Relaxed crystal structures

Mn2TaGa (P4/mmm), relaxed in r2SCAN:
{"group": "P4/mmm", "cell": {"a": 4.208, "c": 3.243}, "sites": [["Ta", "1a", 0, 0, 0], ["Ga", "1c", 0.5, 0.5, 0], ["Mn", "2e", 0, 0.5, 0.5]]}
